Relaxed crystal structures

K2Na3TlO4 (Pmc21), relaxed in r2SCAN:
{"group": "Pmc2_1", "cell": {"a": 7.398, "b": 9.691, "c": 9.256}, "sites": [["Tl", "2a", 0, 0.8546, 0.056], ["Tl", "2b", 0.5, 0.6838, 0.613], ["Na", "2b", 0.5, 0.8706, 0.049], ["Na", "2a", 0, 0.6939, 0.6204], ["Na", "4c", 0.2591, 0.6308, 0.9622], ["Na", "4c", 0.2399, 0.8243, 0.41], ["K", "2a", 0, 0.5759, 0.2845], ["K", "2b", 0.5, 0.6127, 0.2719], ["K", "4c", 0.2497, 0.9221, 0.7489], ["O", "2a", 0, 0.9243, 0.5224], ["O", "2b", 0.5, 0.8959, 0.5207], ["O", "4c", 0.2558, 0.601, 0.5124], ["O", "4c", 0.2427, 0.7823, 0.1672], ["O", "2a", 0, 0.7264, 0.8605], ["O", "2b", 0.5, 0.7221, 0.8412]]}

K2Na3TlO4 (Pnnm), relaxed in r2SCAN:
{"group": "Pnnm", "cell": {"a": 9.549, "b": 9.218, "c": 7.682}, "sites": [["K", "4e", 0, 0, 0.2462], ["K", "4g", 0.2504, 0.2624, 0], ["Na", "8h", 0.3484, 0.0162, 0.2507], ["Na", "4g", 0.9148, 0.2597, 0], ["Tl", "4g", 0.6198, 0.227, 0], ["O", "4g", 0.7775, 0.0476, 0], ["O", "4g", 0.7225, 0.4395, 0], ["O", "8h", 0.515, 0.1984, 0.2455]]}

K5AuO2I2 (Pbam), relaxed in r2SCAN:
{"group": "Pbam", "cell": {"a": 7.216, "b": 14.038, "c": 5.513}, "sites": [["Au", "2a", 0, 0, 0], ["K", "2c", 0, 0.5, 0], ["K", "4g", 0.401, 0.2612, 0], ["K", "4h", 0.1683, 0.1004, 0.5], ["O", "4g", 0.1817, 0.1101, 0], ["I", "4h", 0.6507, 0.1456, 0.5]]}

K3Na5PbO6 (Pnma), relaxed in r2SCAN:
{"group": "Pnma", "cell": {"a": 9.386, "b": 11.212, "c": 9.636}, "sites": [["Pb", "4c", 0.3909, 0.25, 0.0647], ["Na", "8d", 0.3946, 0.5785, 0.0724], ["Na", "8d", 0.0426, 0.0847, 0.1026], ["Na", "4c", 0.057, 0.75, 0.1269], ["K", "8d", 0.2627, 0.0609, 0.8254], ["K", "4c", 0.2556, 0.75, 0.8696], ["O", "8d", 0.4866, 0.0989, 0.1534], ["O", "4c", 0.5207, 0.75, 0.1351], ["O", "4c", 0.1739, 0.25, 0.0292], ["O", "8d", 0.162, 0.5826, 0.0373]]}

K3Na2InO4 (P21/c), relaxed in r2SCAN:
{"group": "P2_1/n", "cell": {"a": 9.799, "b": 9.811, "c": 7.538, "beta": 91.23}, "sites": [["K", "4e", 0.9989, -0.0075, 0.2368], ["K", "4e", 0.2785, 0.3002, 0.9612], ["K", "4e", 0.3478, 0.0316, 0.2292], ["Na", "4e", 0.3417, 0.0199, 0.7639], ["Na", "4e", 0.935, 0.2687, 0.0242], ["In", "4e", 0.6339, 0.2344, 0.0213], ["O", "4e", 0.7904, 0.0867, 0.0249], ["O", "4e", 0.7132, 0.4302, 0.0161], ["O", "4e", 0.5474, 0.2052, 0.2684], ["O", "4e", 0.4994, 0.1955, 0.8109]]}

K2Na3InO4 (Pnnm), relaxed in r2SCAN:
{"group": "Pnnm", "cell": {"a": 9.505, "b": 9.215, "c": 7.532}, "sites": [["K", "4e", 0, 0, 0.2436], ["K", "4g", 0.2637, 0.2669, 0], ["Na", "8h", 0.3495, 0.0173, 0.2485], ["Na", "4g", 0.925, 0.263, 0], ["In", "4g", 0.6285, 0.2276, 0], ["O", "4g", 0.7781, 0.058, 0], ["O", "4g", 0.7234, 0.4315, 0], ["O", "8h", 0.5164, 0.1995, 0.2326]]}

K5Na5Tl2O8 (Pmc21), relaxed in r2SCAN:
{"group": "Pmc2_1", "cell": {"a": 7.46, "b": 9.889, "c": 9.398}, "sites": [["Tl", "2a", 0, 0.8539, 0.056], ["Tl", "2b", 0.5, 0.6712, 0.605], ["K", "2b", 0.5, 0.8727, 0.0398], ["Na", "2a", 0, 0.6874, 0.6193], ["Na", "4c", 0.2524, 0.6273, 0.9581], ["Na", "4c", 0.2342, 0.8201, 0.4078], ["K", "2a", 0, 0.5783, 0.2801], ["K", "2b", 0.5, 0.6131, 0.2732], ["K", "4c", 0.2455, 0.9115, 0.7399], ["O", "2a", 0, 0.9274, 0.5238], ["O", "2b", 0.5, 0.8765, 0.5151], ["O", "4c", 0.2503, 0.5993, 0.5088], ["O", "4c", 0.2288, 0.7724, 0.1704], ["O", "2a", 0, 0.7343, 0.857], ["O", "2b", 0.5, 0.701, 0.8304]]}

K5Na5Ga2O8 (Pmc21), relaxed in r2SCAN:
{"group": "Pmc2_1", "cell": {"a": 7.2, "b": 9.591, "c": 8.993}, "sites": [["Ga", "2a", 0, 0.8423, 0.056], ["Ga", "2b", 0.5, 0.6854, 0.6046], ["K", "2b", 0.5, 0.8755, 0.0346], ["Na", "2a", 0, 0.6849, 0.634], ["Na", "4c", 0.2598, 0.6259, 0.9583], ["Na", "4c", 0.229, 0.8227, 0.411], ["K", "2a", 0, 0.5786, 0.2771], ["K", "2b", 0.5, 0.5999, 0.269], ["K", "4c", 0.2385, 0.9219, 0.7459], ["O", "2a", 0, 0.9641, 0.5163], ["O", "2b", 0.5, 0.8655, 0.5237], ["O", "4c", 0.2766, 0.6039, 0.5314], ["O", "4c", 0.2089, 0.7828, 0.1637], ["O", "2a", 0, 0.7395, 0.8761], ["O", "2b", 0.5, 0.6965, 0.8097]]}

K5Na5Ga2O8 (P21), relaxed in r2SCAN:
{"group": "P2_1", "cell": {"a": 9.456, "b": 9.398, "c": 7.216, "beta": 92.2}, "sites": [["K", "2a", 0.7339, 0.996, 1.0126], ["K", "2a", 0.7431, 0.0015, 0.5164], ["K", "2a", 0.0403, 0.296, 0.6754], ["K", "2a", 0.4771, 0.7156, 0.7532], ["K", "2a", 0.0786, 0.0265, 0.9796], ["Na", "2a", 0.4059, 0.9772, 0.5111], ["Na", "2a", 0.1146, 0.0186, 0.5156], ["Na", "2a", 0.3947, 0.9773, 0.9822], ["Na", "2a", 0.6826, 0.2653, 0.7608], ["Na", "2a", 0.8183, 0.7279, 0.7515], ["Ga", "2a", 0.3921, 0.2264, 0.7517], ["Ga", "2a", 0.1223, 0.7637, 0.7286], ["O", "2a", 0.5284, 0.0776, 0.7588], ["O", "2a", 0.9734, 0.8983, 0.7054], ["O", "2a", 0.475, 0.4097, 0.7498], ["O", "2a", 0.0426, 0.5816, 0.7167], ["O", "2a", 0.2885, 0.2079, 0.9682], ["O", "2a", 0.2319, 0.7991, 0.5213], ["O", "2a", 0.2839, 0.1959, 0.5321], ["O", "2a", 0.2314, 0.7897, 0.9466]]}

K5Na5Ga2O8 (Cm), relaxed in r2SCAN:
{"group": "Cm", "cell": {"a": 12.587, "b": 7.722, "c": 6.576, "beta": 88.12}, "sites": [["K", "2a", 0.99, 0, 0.98], ["K", "2a", 0.4874, 0, 0.0174], ["K", "4b", 0.2425, 0.2673, 0.9814], ["K", "2a", 0.153, 0, 0.3375], ["Na", "4b", 0.9154, 0.2512, 0.3606], ["Na", "2a", 0.8401, 0, 0.6232], ["Na", "4b", 0.0826, 0.2582, 0.6365], ["Ga", "2a", 0.3338, 0, 0.6399], ["Ga", "2a", 0.6676, 0, 0.3628], ["O", "2a", 0.3406, 0, 0.3563], ["O", "2a", 0.67, 0, 0.6514], ["O", "2a", 0.1874, 0, 0.7407], ["O", "4b", 0.9031, 0.2882, 0.7234], ["O", "2a", 0.816, 0, 0.2679], ["O", "4b", 0.0936, 0.3039, 0.2744]]}
